Relaxed surfaces of CaCu4Sn (F-43m)

Miller indices refer to the conventional cell with roughly a = 7.2 Å. A slab's termination, or an adsorbate's site, needn't be the most stable one. Unless it was free, the lattice is the bulk crystal's, which may come from another functional.

A (100) slab (8 Ca, 32 Cu and 8 Sn atoms), relaxed in PBEsol:
48
Lattice="7.1376 0 0 0 7.1376 0 0 0 29.2952" pbc="T T F"
Ca 0 0 7.591
Cu 4.467 0.825 8.57
Cu 6.313 2.67 8.57
Cu 0.825 4.467 8.57
Cu 2.67 6.313 8.57
Sn 1.92 1.92 9.131
Sn 5.217 5.217 9.131
Cu 4.438 2.699 10.142
Cu 2.699 4.438 10.142
Cu 6.265 0.872 10.227
Cu 0.872 6.265 10.227
Ca 3.569 0 11.094
Ca 0 3.569 11.094
Cu 0.904 0.904 11.963
Cu 2.678 2.678 11.956
Cu 4.46 4.46 11.956
Cu 6.234 6.234 11.963
Sn 5.343 1.794 12.867
Sn 1.794 5.343 12.867
Cu 2.679 0.896 13.756
Cu 0.896 2.679 13.756
Cu 6.242 4.458 13.756
Cu 4.458 6.242 13.756
Ca 0 0 14.635
Ca 3.569 3.569 14.66
Cu 4.464 0.89 15.54
Cu 6.248 2.673 15.54
Cu 0.89 4.464 15.54
Cu 2.673 6.248 15.54
Sn 1.775 1.775 16.428
Sn 5.363 5.363 16.428
Cu 6.247 0.891 17.339
Cu 4.473 2.665 17.333
Cu 2.665 4.473 17.333
Cu 0.891 6.247 17.339
Ca 3.569 0 18.202
Ca 0 3.569 18.202
Cu 2.697 2.697 19.068
Cu 4.441 4.441 19.068
Cu 0.869 0.869 19.154
Cu 6.268 6.268 19.154
Sn 5.489 1.648 20.165
Sn 1.648 5.489 20.165
Cu 2.744 0.899 20.725
Cu 0.899 2.744 20.725
Cu 6.239 4.394 20.725
Cu 4.394 6.239 20.725
Ca 3.569 3.569 21.705

A (311) slab (5 Ca, 20 Cu and 5 Sn atoms), relaxed in PBEsol with the first 11 atoms held:
30
Lattice="5.047 0 0 -2.5235 8.3696 0 0 0 24.9734" pbc="T T F"
Cu 1.262 2.663 10.738
Cu 3.785 2.663 10.738
Cu 0 6.848 10.738
Sn 2.524 5.326 11.007
Cu 2.524 0.761 11.814
Ca 0 4.565 12.621
Cu 2.524 3.043 12.89
Cu -1.262 7.228 12.89
Cu 1.262 7.228 12.89
Sn 0 1.522 13.159
Cu 2.524 5.326 13.966
Cu 2.524 8.352 7.782
Ca 2.524 3.847 8.125
Sn 2.524 0.654 8.652
Cu 0 2.225 8.678
Cu -1.259 6.464 8.661
Cu 1.259 6.464 8.661
Cu 0 4.538 9.611
Ca 0 0.014 10.5
Ca 2.524 0.74 14.705
Cu 1.291 3.452 15.078
Cu 3.757 3.452 15.078
Cu 2.524 7.484 15.079
Sn 0 6.025 15.452
Cu 0 1.489 15.947
Cu -1.214 8.153 17.043
Cu 1.214 8.153 17.043
Cu 0 3.541 17.158
Ca 2.524 5.349 17.239
Sn 2.524 2.247 17.474

A (111) slab (4 Ca, 16 Cu and 4 Sn atoms), relaxed in PBEsol with the first 8 atoms held:
24
Lattice="5.047 0 0 -2.5235 4.3709 0 0 0 29.9581" pbc="T T F"
Sn 0 0 13.176
Cu 2.524 1.457 13.691
Ca 0 2.914 14.206
Cu 1.261 0.728 15.752
Cu 3.786 0.728 15.752
Cu 2.524 2.914 15.752
Sn 0 2.914 17.297
Cu 0 0 17.812
Cu 0 1.446 7.59
Cu -1.272 3.648 7.59
Cu 1.272 3.648 7.59
Sn 2.524 1.457 8.422
Cu 0 2.914 9.609
Ca 0 0 10.074
Cu 2.524 0.006 11.637
Cu 1.267 2.182 11.637
Cu 3.78 2.182 11.637
Ca 2.524 1.457 18.346
Cu 0 1.441 19.88
Cu -1.275 3.65 19.88
Cu 1.275 3.65 19.88
Sn 2.524 1.457 21.503
Cu 0 2.914 21.845
Ca 0 0 22.619

A (110) slab (5 Ca, 20 Cu and 5 Sn atoms), relaxed in PBEsol with the first 12 atoms held:
30
Lattice="5.047 0 0 0 7.1376 0 0 0 26.3762" pbc="T T F"
Ca 0 0 11.296
Sn 2.524 1.784 11.296
Cu 1.261 4.461 11.296
Cu 3.786 4.461 11.296
Cu 0 2.677 12.557
Cu 2.524 6.246 12.558
Cu 1.262 0.892 13.819
Cu 3.785 0.892 13.819
Ca 2.524 3.569 13.819
Sn 0 5.353 13.819
Cu 0 2.677 15.081
Cu 2.524 6.246 15.081
Cu 2.524 6.364 7.721
Cu 0 2.864 7.78
Sn 0 5.583 8.353
Ca 2.524 3.633 8.694
Cu 1.236 0.958 8.803
Cu 3.812 0.958 8.803
Cu 0 2.689 10.127
Cu 2.524 6.291 10.1
Ca 0 0.011 16.273
Sn 2.524 1.876 16.398
Cu 1.264 4.448 16.391
Cu 3.783 4.448 16.391
Cu 0 2.747 17.708
Cu 2.524 6.148 17.665
Cu 1.229 0.822 18.638
Cu 3.818 0.822 18.638
Sn 0 5.443 18.827
Ca 2.524 3.564 19.151

A (531) slab (9 Ca, 36 Cu and 9 Sn atoms), relaxed in PBEsol with the first 18 atoms held:
54
Lattice="8.7417 0 0 -1.457 8.6195 0 0 0 25.4262" pbc="T T F"
Cu 2.186 2.586 11.13
Cu 6.556 2.586 11.13
Cu 1.457 6.896 11.129
Ca 4.371 6.649 11.582
Cu 4.371 3.694 11.733
Sn 4.371 0.739 11.884
Cu 7.285 0.493 12.336
Cu 2.186 4.802 12.336
Cu 6.556 4.802 12.336
Ca 1.457 0.246 12.789
Cu 0 5.91 12.94
Sn 0 2.955 13.09
Cu 2.914 2.709 13.542
Cu 2.186 7.019 13.543
Cu 6.556 7.018 13.543
Ca 5.828 2.463 13.995
Cu 4.371 8.127 14.146
Sn 4.371 5.172 14.297
Ca 0.248 0.028 7.71
Cu 6.113 0.42 7.745
Cu 0.625 4.55 7.74
Cu 5.286 4.618 7.726
Sn 7.302 2.805 8.076
Cu 7.353 5.765 8.278
Cu 0.796 6.794 8.745
Cu 5.133 6.848 8.732
Cu 1.345 2.517 8.813
Ca 4.268 2.204 9.011
Sn 2.936 5.107 9.03
Cu 2.933 7.89 9.262
Cu 2.198 0.381 9.872
Cu 6.547 0.375 10.024
Cu 5.867 4.684 10.001
Ca 0.045 4.443 10.42
Cu -0.023 1.446 10.512
Sn 7.286 7.206 10.613
Cu 3.642 0.593 14.786
Cu 7.974 0.565 14.777
Cu 7.211 5.016 14.757
Ca 1.439 4.706 15.108
Cu 1.492 1.754 15.353
Sn -0.08 7.455 15.65
Cu 7.99 2.845 15.85
Cu 3.66 2.759 16.002
Cu 2.936 7.188 15.994
Cu 5.795 3.87 16.455
Sn 5.97 1.116 16.79
Ca 5.732 6.859 16.77
Cu -0.658 4.93 17.02
Cu 3.511 4.929 16.987
Cu 0.008 0.885 17.072
Cu 1.43 6.005 17.512
Ca 3.049 0.542 17.786
Sn 1.314 3.201 17.84

A (311) slab (10 Ca, 40 Cu and 10 Sn atoms), relaxed in PBEsol with the first 18 atoms held:
60
Lattice="8.7417 0 0 2.9139 9.6644 0 0 0 25.7803" pbc="T T F"
Sn 5.828 0.879 11.007
Sn 7.285 5.711 11.007
Cu 1.457 2.196 11.814
Cu 2.914 7.029 11.814
Ca 5.828 3.514 12.621
Ca 7.285 8.346 12.621
Cu 3.642 1.538 12.89
Cu 8.013 1.537 12.89
Cu 8.742 3.954 12.89
Cu 5.099 6.37 12.89
Cu 9.47 6.369 12.89
Cu 10.199 8.786 12.89
Sn 2.914 4.393 13.159
Sn 4.371 9.225 13.159
Cu 5.828 0.878 13.966
Cu 7.285 5.711 13.966
Ca 1.457 2.196 14.773
Ca 2.914 7.029 14.773
Cu 1.465 4.837 7.801
Ca 4.401 1.311 8.124
Ca 5.883 6.131 8.097
Cu 7.303 1.77 8.735
Sn 1.391 2.206 8.694
Cu 3.591 4.192 8.689
Cu 8.037 4.166 8.673
Cu 8.757 6.588 8.669
Sn 2.857 7.06 8.705
Cu 5.008 9.026 8.668
Cu 9.472 8.982 8.729
Cu 5.814 3.538 9.61
Cu 7.244 8.342 9.575
Ca 1.486 4.826 10.511
Ca 2.95 9.652 10.451
Cu 2.951 0.455 10.71
Cu 3.664 2.816 10.717
Cu 4.406 5.298 10.718
Cu 5.114 7.652 10.71
Cu 8.028 2.869 10.78
Cu 9.47 7.671 10.781
Cu 3.695 0.223 15.1
Cu 7.9 0.287 15.11
Cu 4.399 2.601 15.099
Cu 9.4 5.038 15.104
Cu 5.14 5.065 15.111
Cu 5.863 7.436 15.103
Sn 7.217 3.104 15.295
Sn 8.714 7.905 15.364
Cu 4.318 9.257 15.902
Cu 2.971 4.365 16.121
Cu 10.375 6.148 17.064
Cu 11.096 8.472 17.068
Cu 8.939 1.272 17.182
Cu 5.078 3.723 17.233
Cu 9.644 3.658 17.18
Cu 6.173 8.682 17.218
Ca 5.828 0.742 17.276
Ca 7.344 5.805 17.258
Sn 2.907 1.787 17.521
Sn 4.345 6.571 17.52
Cu 7.401 3.027 17.883

A (110) slab (5 Ca, 20 Cu and 5 Sn atoms), relaxed in PBEsol:
30
Lattice="5.047 0 0 0 7.1376 0 0 0 27.6382" pbc="T T F"
Cu 0 2.806 7.843
Ca 2.524 3.661 8.585
Sn 0 5.472 8.71
Cu 1.233 0.858 8.851
Cu 3.814 0.858 8.851
Cu 2.524 6.219 9.963
Cu 0 2.631 10.163
Sn 2.524 1.791 11.221
Cu 1.268 4.452 11.235
Cu 3.779 4.452 11.235
Ca 0 7.082 11.339
Cu 0 2.667 12.588
Cu 2.524 6.21 12.554
Cu 1.27 0.86 13.819
Cu 3.777 0.86 13.819
Ca 2.524 3.521 13.819
Sn 0 5.284 13.819
Cu 0 2.667 15.05
Cu 2.524 6.21 15.084
Ca 0 7.082 16.299
Sn 2.524 1.791 16.417
Cu 1.268 4.452 16.403
Cu 3.779 4.452 16.403
Cu 0 2.631 17.475
Cu 2.524 6.219 17.675
Cu 1.233 0.858 18.787
Cu 3.814 0.858 18.787
Sn 0 5.472 18.928
Ca 2.524 3.661 19.054
Cu 0 2.806 19.795

A (531) slab (18 Ca, 72 Cu and 18 Sn atoms), relaxed in PBEsol with the first 42 atoms held:
108
Lattice="8.7417 0 0 2.9139 17.239 0 0 0 25.8788" pbc="T T F"
Cu 2.914 1.724 11.13
Cu 3.643 6.033 11.13
Cu 8.013 6.034 11.129
Cu 4.371 10.343 11.13
Cu 5.1 14.653 11.13
Cu 9.47 14.653 11.129
Ca 7.285 3.202 11.582
Ca 8.742 11.821 11.582
Cu 4.371 3.694 11.733
Cu 5.828 12.314 11.733
Sn 1.457 4.187 11.884
Sn 2.914 12.806 11.884
Cu 0.729 1.354 12.336
Cu 5.1 1.354 12.336
Cu 5.827 5.664 12.336
Cu 2.186 9.974 12.336
Cu 6.556 9.974 12.336
Cu 7.284 14.284 12.336
Ca 1.457 7.142 12.789
Ca 2.914 15.761 12.789
Cu 7.285 7.635 12.94
Cu 8.742 16.254 12.94
Sn 4.371 8.127 13.09
Sn 5.828 16.746 13.09
Cu 7.284 0.985 13.543
Cu 3.643 5.295 13.542
Cu 8.013 5.295 13.543
Cu 8.741 9.604 13.543
Cu 5.1 13.914 13.542
Cu 9.47 13.914 13.543
Ca 2.914 2.463 13.995
Ca 4.371 11.082 13.995
Cu 8.742 2.956 14.146
Cu 10.199 11.575 14.146
Sn 5.828 3.448 14.297
Sn 7.285 12.067 14.297
Cu 0.729 0.615 14.749
Cu 5.1 0.616 14.749
Cu 1.457 4.925 14.749
Cu 2.186 9.235 14.749
Cu 6.556 9.235 14.749
Cu 2.914 13.545 14.749
Cu 5.833 7.187 7.795
Ca 10.154 8.365 7.769
Cu 2.291 11.135 7.775
Cu 7.329 15.793 7.823
Ca 2.944 17.196 7.828
Sn 3.027 0.898 8.242
Sn 4.421 9.531 8.203
Cu 7.274 9.064 8.326
Cu 5.829 0.453 8.367
Ca 2.813 3.974 8.833
Cu 8.004 6.708 8.767
Cu 3.704 6.83 8.833
Cu 8.75 11.061 8.809
Cu 9.532 15.369 8.756
Cu 5.186 15.507 8.845
Cu 7.253 2.464 8.918
Ca 4.427 12.649 8.926
Sn 5.871 4.889 9.33
Cu 10.216 13.041 9.254
Sn 7.435 13.51 9.297
Cu 8.689 4.413 9.374
Cu 0.766 2.095 9.855
Cu 4.99 2.179 9.862
Cu 1.466 6.362 9.883
Cu 6.511 10.784 9.874
Cu 2.946 15.006 9.874
Cu 2.181 10.724 10.04
Ca 5.834 7.881 10.442
Cu 2.881 8.397 10.498
Ca 7.319 16.478 10.472
Cu 4.354 17.03 10.529
Sn 8.791 8.852 10.646
Sn 7.358 0.233 10.664
Ca 5.823 6.409 15.126
Ca 7.277 15.018 15.129
Cu 2.939 6.859 15.375
Cu 4.4 15.467 15.377
Sn 8.782 7.386 15.583
Sn 10.276 15.955 15.639
Cu 2.936 0.261 15.906
Cu 3.681 4.564 15.878
Cu 8.051 4.597 15.866
Cu 4.384 8.885 15.894
Cu 9.48 13.196 15.856
Cu 5.094 13.163 16.014
Cu 4.347 2.184 16.543
Cu 5.752 10.849 16.499
Ca 7.281 1.655 16.577
Ca 8.675 10.289 16.603
Sn 2.97 11.209 16.837
Sn 1.587 2.572 17.043
Cu 6.413 8.36 17.047
Cu 7.927 16.98 17.022
Cu 5.867 4.161 17.063
Cu 2.367 8.491 17.083
Cu 7.241 12.861 17.111
Cu 3.829 17.094 17.089
Cu 7.135 6.131 17.611
Cu 8.647 14.754 17.614
Ca 1.481 5.752 17.812
Ca 3.103 14.231 17.839
Sn 5.941 15.4 17.918
Sn 4.435 6.696 17.968
Cu 8.138 3.868 18.074
Cu 3.711 3.97 18.135
Cu 9.597 12.499 18.06

A (310) slab (10 Ca, 40 Cu and 10 Sn atoms), relaxed in PBEsol:
60
Lattice="7.1376 0 0 0 11.2855 0 0 0 26.3058" pbc="T T F"
Cu 2.776 3.405 7.813
Ca 3.536 7.938 7.978
Sn 5.292 2.298 8.06
Cu 4.446 5.045 8.251
Cu 4.411 10.923 8.257
Ca 0.156 11.184 8.645
Cu 2.688 1.209 8.798
Cu 6.259 6.757 8.809
Sn 1.62 5.573 8.994
Cu 0.797 2.797 9.129
Cu 0.935 8.32 9.28
Cu 6.251 4.48 9.743
Cu 2.659 10.115 9.702
Sn 5.416 9.082 10.221
Cu 4.427 6.257 10.341
Cu 4.459 0.609 10.429
Ca 3.525 3.422 10.436
Cu 6.232 2.233 10.84
Cu 2.732 7.927 10.917
Sn 1.689 1.057 11.339
Cu 0.89 9.618 11.388
Cu 0.874 3.944 11.455
Ca 0.02 6.746 11.48
Cu 6.284 11.272 11.943
Cu 2.668 5.661 12.012
Sn 5.381 4.48 12.621
Cu 4.484 7.336 12.593
Ca 3.616 10.189 12.594
Cu 4.5 1.703 12.654
Cu 6.259 9.024 13.107
Cu 2.69 3.39 13.199
Ca 0.047 2.225 13.711
Cu 0.915 5.078 13.712
Sn 1.812 7.934 13.685
Cu 0.931 10.711 13.651
Cu 6.237 6.753 14.294
Cu 2.715 1.142 14.363
Ca 3.589 5.669 14.826
Cu 4.459 2.796 14.918
Cu 4.443 8.47 14.851
Sn 5.258 0.071 14.967
Cu 6.301 4.487 15.389
Cu 2.664 10.181 15.466
Cu 0.89 0.519 15.876
Ca 7.093 8.992 15.87
Cu 0.858 6.157 15.965
Sn 1.848 3.332 16.085
Cu 6.228 2.299 16.604
Cu 2.682 7.934 16.562
Cu 4.504 4.094 17.026
Cu 4.366 9.618 17.177
Sn 5.189 6.841 17.312
Cu 2.69 5.657 17.497
Cu 6.257 11.205 17.508
Ca 3.725 1.23 17.661
Cu 0.842 1.491 18.049
Cu 0.877 7.37 18.054
Sn 1.724 10.116 18.245
Ca 7.105 4.476 18.328
Cu 6.345 9.009 18.493

A (211) slab (8 Ca, 32 Cu and 8 Sn atoms), relaxed in PBEsol with the first 18 atoms held:
48
Lattice="5.047 0 0 0 12.3627 0 0 0 25.9477" pbc="T T F"
Cu 1.261 10.817 11.153
Cu 3.786 10.817 11.153
Sn 0 1.03 11.881
Cu 2.524 2.575 11.881
Ca 0 4.121 11.881
Cu 0 8.757 11.881
Cu 1.262 6.696 12.61
Cu 3.785 6.696 12.61
Ca 2.524 0 13.338
Cu 2.524 4.636 13.338
Sn 2.524 9.272 13.338
Cu 0 10.817 13.338
Cu 1.261 2.575 14.067
Cu 3.786 2.575 14.067
Cu 0 0.515 14.795
Sn 0 5.151 14.795
Cu 2.524 6.696 14.795
Ca 0 8.242 14.795
Ca 2.524 4.273 7.246
Sn 2.524 1.201 7.615
Cu 0 2.424 7.651
Cu 2.524 8.725 7.79
Cu 1.267 6.68 8.329
Cu 3.78 6.68 8.329
Sn 0 9.1 8.739
Ca 0 12.214 8.795
Cu 0 4.625 8.904
Cu 2.524 10.867 8.951
Cu 1.283 2.6 9.715
Cu 3.764 2.6 9.715
Cu 2.524 0.505 10.406
Sn 2.524 5.119 10.368
Cu 0 6.698 10.46
Ca 2.524 8.275 10.458
Cu 1.236 10.815 15.562
Cu 3.811 10.815 15.562
Cu 0 2.539 16.185
Cu 2.524 8.725 16.182
Ca 2.524 4.22 16.284
Sn 2.524 0.959 16.351
Cu 1.22 6.807 16.973
Cu 3.827 6.807 16.973
Cu 0 4.681 17.573
Cu 2.524 10.582 17.641
Sn 0 9.2 17.771
Ca 0 12.268 17.987
Cu 1.273 2.637 18.218
Cu 3.775 2.637 18.218

A (221) slab (9 Ca, 36 Cu and 9 Sn atoms), relaxed in PBEsol with the first 21 atoms held:
54
Lattice="5.047 0 0 0 15.1411 0 0 0 25.4289" pbc="T T F"
Sn 2.524 10.094 10.781
Cu 1.262 1.682 11.079
Cu 3.785 1.682 11.079
Ca 0 8.412 11.376
Cu 0 3.786 11.674
Cu 0 11.356 11.673
Sn 0 14.3 11.971
Cu 1.261 5.888 12.268
Cu 3.786 5.888 12.268
Ca 2.524 12.618 12.566
Cu 2.524 0.421 12.863
Cu 2.524 7.991 12.863
Sn 2.524 3.365 13.161
Cu 1.262 10.094 13.458
Cu 3.785 10.094 13.458
Ca 0 1.682 13.755
Cu 0 4.627 14.052
Cu 0 12.197 14.053
Sn 0 7.571 14.35
Cu 1.261 14.3 14.648
Cu 3.786 14.3 14.648
Cu 1.294 4.138 7.751
Cu 3.753 4.138 7.751
Ca 2.524 11.021 7.767
Cu 2.524 6.335 8.182
Cu 2.524 14.071 8.314
Sn 2.524 1.737 8.359
Cu 1.254 8.478 8.747
Cu 3.793 8.478 8.747
Ca 0 15.079 8.795
Sn 0 6.07 9.055
Cu 0 2.794 9.302
Cu 0 10.541 9.275
Cu 1.251 12.61 9.863
Cu 3.796 12.61 9.863
Ca 2.524 4.261 10.232
Cu 2.524 7.2 10.507
Cu 2.524 14.718 10.595
Ca 2.524 5.855 14.896
Cu 2.524 1.233 15.248
Cu 2.524 8.771 15.171
Sn 2.524 11.815 15.657
Cu 1.243 3.361 15.81
Cu 3.804 3.361 15.81
Ca 0 10.083 16.301
Cu 0 13.146 16.336
Cu 0 5.361 16.561
Sn 0 1.003 16.913
Cu 1.292 7.367 16.99
Cu 3.755 7.367 16.99
Cu 2.524 9.482 17.396
Cu 2.524 2.172 17.488
Ca 2.524 14.343 17.485
Sn 2.524 4.9 17.804

A (211) slab (16 Ca, 64 Cu and 16 Sn atoms), relaxed in PBEsol with the first 28 atoms held:
96
Lattice="5.047 0 0 0 24.7254 0 0 0 26.6757" pbc="T T F"
Cu 1.262 2.575 11.881
Cu 3.785 2.575 11.881
Cu 1.262 14.938 11.881
Cu 3.785 14.938 11.881
Cu 2.524 0.515 12.609
Sn 2.524 5.151 12.609
Cu 0 6.696 12.609
Ca 2.524 8.242 12.609
Cu 2.524 12.878 12.609
Sn 2.524 17.514 12.609
Cu 0 19.059 12.609
Ca 2.524 20.604 12.609
Cu 1.261 10.817 13.338
Cu 3.786 10.817 13.338
Cu 1.261 23.18 13.338
Cu 3.786 23.18 13.338
Sn 0 1.03 14.066
Cu 2.524 2.575 14.066
Ca 0 4.121 14.066
Cu 0 8.757 14.066
Sn 0 13.393 14.066
Cu 2.524 14.938 14.066
Ca 0 16.484 14.066
Cu 0 21.12 14.066
Cu 1.262 6.696 14.795
Cu 3.785 6.696 14.795
Cu 1.262 19.059 14.795
Cu 3.785 19.059 14.795
Cu 1.239 2.715 7.671
Cu 3.808 2.715 7.671
Ca 0 8.324 7.963
Ca 0 20.754 7.96
Sn 0 5.18 8.127
Cu 0 0.507 8.308
Cu 2.524 6.511 8.315
Sn 0 17.687 8.351
Cu 2.524 18.912 8.37
Cu 0 12.839 8.521
Cu 1.256 10.779 9.037
Cu 3.791 10.779 9.037
Cu 1.26 23.186 9.003
Cu 3.787 23.186 9.003
Sn 2.524 0.853 9.094
Sn 2.524 13.204 9.453
Ca 2.524 16.334 9.532
Cu 2.524 8.717 9.586
Cu 2.524 21.131 9.601
Cu 0 2.631 9.748
Ca 2.524 4.098 9.746
Cu 0 14.99 9.68
Cu 1.239 6.718 10.397
Cu 3.808 6.718 10.397
Cu 1.244 19.105 10.435
Cu 3.803 19.105 10.435
Ca 0 0.052 11.113
Cu 0 4.658 11.14
Sn 0 9.222 11.061
Cu 0 17.001 11.13
Sn 0 21.619 11.066
Cu 2.524 10.801 11.174
Ca 0 12.384 11.181
Cu 2.524 23.138 11.181
Sn 2.524 9.271 15.495
Cu 0 10.815 15.526
Ca 2.524 12.373 15.509
Sn 2.524 21.605 15.475
Ca 2.524 24.704 15.495
Cu 2.524 4.62 15.575
Cu 2.524 16.988 15.558
Cu 0 23.081 15.559
Cu 1.29 2.564 16.287
Cu 3.757 2.564 16.287
Cu 1.281 14.935 16.259
Cu 3.766 14.935 16.259
Cu 0 0.486 16.845
Cu 2.524 6.677 16.913
Cu 0 12.862 16.941
Ca 0 8.353 17.015
Sn 0 17.446 17.011
Cu 2.524 19.025 16.984
Sn 0 5.079 17.074
Ca 0 20.564 17.222
Cu 1.306 10.948 17.702
Cu 3.741 10.948 17.702
Cu 1.294 23.34 17.7
Cu 3.753 23.34 17.7
Cu 2.524 21.256 18.118
Cu 2.524 8.816 18.293
Cu 0 14.805 18.334
Cu 0 2.303 18.364
Sn 2.524 0.969 18.491
Sn 2.524 13.4 18.462
Ca 2.524 16.518 18.618
Ca 2.524 4.034 18.718
Cu 1.25 6.768 18.943
Cu 3.797 6.768 18.943
